Relaxed surfaces of TaSe2 (P63mc)

Miller indices refer to the conventional cell with roughly a = 3.5 Å, c = 26.9 Å. A slab's termination, or an adsorbate's site, needn't be the most stable one. Unless it was free, the lattice is the bulk crystal's, which may come from another functional.

A (0001) slab with S added as an adsorbate (SSe32Ta16), relaxed in RPBE with the first 24 atoms held:
49
Lattice="6.9108 0 0 -3.4554 5.9849 0 0 0 37.6914" pbc="T T F"
Se 0 0 4.153
Se 3.455 0 4.153
Se -1.728 2.992 4.153
Se 1.728 2.992 4.153
Ta 0 1.995 5.847
Ta 3.455 1.995 5.847
Ta -1.728 4.987 5.847
Ta 1.728 4.987 5.847
Se 0 0 7.54
Se 3.455 0 7.54
Se -1.728 2.992 7.54
Se 1.728 2.992 7.54
Se 0 1.995 12.686
Se 3.455 1.995 12.686
Se -1.728 4.987 12.686
Se 1.728 4.987 12.686
Ta 1.728 0.997 14.369
Ta 5.183 0.997 14.369
Ta 0 3.99 14.369
Ta 3.455 3.99 14.369
Se 0 1.995 16.05
Se 3.455 1.995 16.05
Se -1.728 4.987 16.05
Se 1.728 4.987 16.05
Se 0 0.132 21.168
Se 3.455 0.14 21.218
Se -1.735 3.134 21.177
Se 1.735 3.134 21.177
Ta 1.687 1.151 22.879
Ta 5.224 1.151 22.879
Ta 0 4.091 22.879
Ta 3.455 4.138 22.878
Se 3.455 0.14 24.54
Se 0 0.131 24.59
Se -1.735 3.135 24.581
Se 1.735 3.135 24.581
Se 1.705 1.133 29.676
Se 5.206 1.133 29.676
Se 0 4.086 29.675
Se 3.455 4.112 29.904
Ta 3.455 1.96 31.406
Ta 0 2.118 31.414
Ta -1.591 5.189 31.406
Ta 1.591 5.189 31.406
Se 3.455 4.113 32.955
Se 1.715 1.127 33.142
Se 5.196 1.127 33.142
Se 0 4.098 33.142
S 3.455 4.112 35.084

A (0001) slab with O added as an adsorbate (OSe24Ta12), relaxed in RPBE with the first 27 atoms held:
37
Lattice="0 5.9849 0 -5.1831 2.9925 0 0 0 37.6914" pbc="T T F"
Se -1.728 0.997 6.172
Se -3.455 3.99 6.172
Se 0 3.99 6.172
Ta -3.455 1.995 7.871
Ta 0 1.995 7.871
Ta -1.728 4.987 7.871
Se -1.728 0.997 9.564
Se -3.455 3.99 9.564
Se 0 3.99 9.564
Se 0 0 12.687
Se -1.728 2.992 12.687
Se -3.455 5.985 12.687
Ta -1.728 0.997 14.371
Ta -3.455 3.99 14.371
Ta 0 3.99 14.371
Se 0 0 16.05
Se -1.728 2.992 16.05
Se -3.455 5.985 16.05
Se -3.455 1.995 19.142
Se 0 1.995 19.142
Se -1.728 4.987 19.142
Ta -1.728 0.997 20.823
Ta -3.455 3.99 20.823
Ta 0 3.99 20.823
Se -3.455 1.995 22.505
Se 0 1.995 22.505
Se -1.728 4.987 22.505
Se -1.717 2.74 27.535
Se -0.011 5.733 27.535
Se -3.455 5.917 27.628
Ta -5.084 4.698 29.172
Ta -1.826 4.698 29.172
Ta -3.455 2.001 29.377
Se -1.482 2.801 30.918
Se -0.246 5.793 30.918
O -3.455 6.848 31.035
Se -3.455 5.042 31.187

A (0001) slab with O added as an adsorbate (OSe24Ta12), relaxed in RPBE with the first 27 atoms held:
37
Lattice="0 5.9849 0 -5.1831 2.9925 0 0 0 37.6914" pbc="T T F"
Se -1.728 0.997 6.172
Se -3.455 3.99 6.172
Se 0 3.99 6.172
Ta -3.455 1.995 7.871
Ta 0 1.995 7.871
Ta -1.728 4.987 7.871
Se -1.728 0.997 9.564
Se -3.455 3.99 9.564
Se 0 3.99 9.564
Se 0 0 12.687
Se -1.728 2.992 12.687
Se -3.455 5.985 12.687
Ta -1.728 0.997 14.371
Ta -3.455 3.99 14.371
Ta 0 3.99 14.371
Se 0 0 16.05
Se -1.728 2.992 16.05
Se -3.455 5.985 16.05
Se -3.455 1.995 19.142
Se 0 1.995 19.142
Se -1.728 4.987 19.142
Ta -1.728 0.997 20.823
Ta -3.455 3.99 20.823
Ta 0 3.99 20.823
Se -3.455 1.995 22.505
Se 0 1.995 22.505
Se -1.728 4.987 22.505
Se 0 0 27.323
Se -1.728 2.992 27.323
Se -3.455 5.985 27.487
Ta -0.084 1.946 29.056
Ta -3.455 2.092 29.056
Ta -1.644 4.939 29.056
Se -3.455 5.985 30.63
Se 0 0 30.79
Se -1.728 2.992 30.79
O -3.455 5.985 32.304

A (0001) slab with O added as an adsorbate (OSe24Ta12), relaxed in RPBE with the first 27 atoms held:
37
Lattice="0 5.9849 0 -5.1831 2.9925 0 0 0 37.6914" pbc="T T F"
Se 0 0 6.172
Se -1.728 2.992 6.172
Se -3.455 5.985 6.172
Ta -3.455 1.995 7.868
Ta 0 1.995 7.868
Ta -1.728 4.987 7.868
Se 0 0 9.562
Se -1.728 2.992 9.562
Se -3.455 5.985 9.562
Se -3.455 1.995 12.686
Se 0 1.995 12.686
Se -1.728 4.987 12.686
Ta -1.728 0.997 14.369
Ta -3.455 3.99 14.369
Ta 0 3.99 14.369
Se -3.455 1.995 16.05
Se 0 1.995 16.05
Se -1.728 4.987 16.05
Se 0 0 19.142
Se -1.728 2.992 19.142
Se -3.455 5.985 19.142
Ta -1.728 0.997 20.82
Ta -3.455 3.99 20.82
Ta 0 3.99 20.82
Se 0 0 22.504
Se -1.728 2.992 22.504
Se -3.455 5.985 22.504
Se -1.897 1.095 27.541
Se 0 3.794 27.541
Se -3.286 4.088 27.541
O 0 0 29.211
Ta -3.436 1.984 29.319
Ta 0 2.017 29.319
Ta -1.747 4.976 29.319
Se -1.847 1.066 31.098
Se 0 3.852 31.098
Se -3.336 4.059 31.098

A (0001) slab with CO added as an adsorbate (COSe24Ta12), relaxed in RPBE with the first 27 atoms held:
38
Lattice="0 5.9849 0 -5.1831 2.9925 0 0 0 37.6914" pbc="T T F"
Se 0 0 6.172
Se -1.728 2.992 6.172
Se -3.455 5.985 6.172
Ta -3.455 1.995 7.868
Ta 0 1.995 7.868
Ta -1.728 4.987 7.868
Se 0 0 9.562
Se -1.728 2.992 9.562
Se -3.455 5.985 9.562
Se -3.455 1.995 12.686
Se 0 1.995 12.686
Se -1.728 4.987 12.686
Ta -1.728 0.997 14.369
Ta -3.455 3.99 14.369
Ta 0 3.99 14.369
Se -3.455 1.995 16.05
Se 0 1.995 16.05
Se -1.728 4.987 16.05
Se 0 0 19.142
Se -1.728 2.992 19.142
Se -3.455 5.985 19.142
Ta -1.728 0.997 20.82
Ta -3.455 3.99 20.82
Ta 0 3.99 20.82
Se 0 0 22.504
Se -1.728 2.992 22.504
Se -3.455 5.985 22.504
Se -1.774 1.024 27.594
Se -3.505 4.017 27.595
Se -0.048 4.02 27.595
Ta -3.497 2.019 29.287
Ta -0.048 2.029 29.287
Ta -1.781 5.012 29.287
Se -1.774 1.024 30.981
Se -3.505 4.017 30.98
Se -0.048 4.02 30.98
O -3.662 2.114 35.216
C -4.636 2.677 35.402
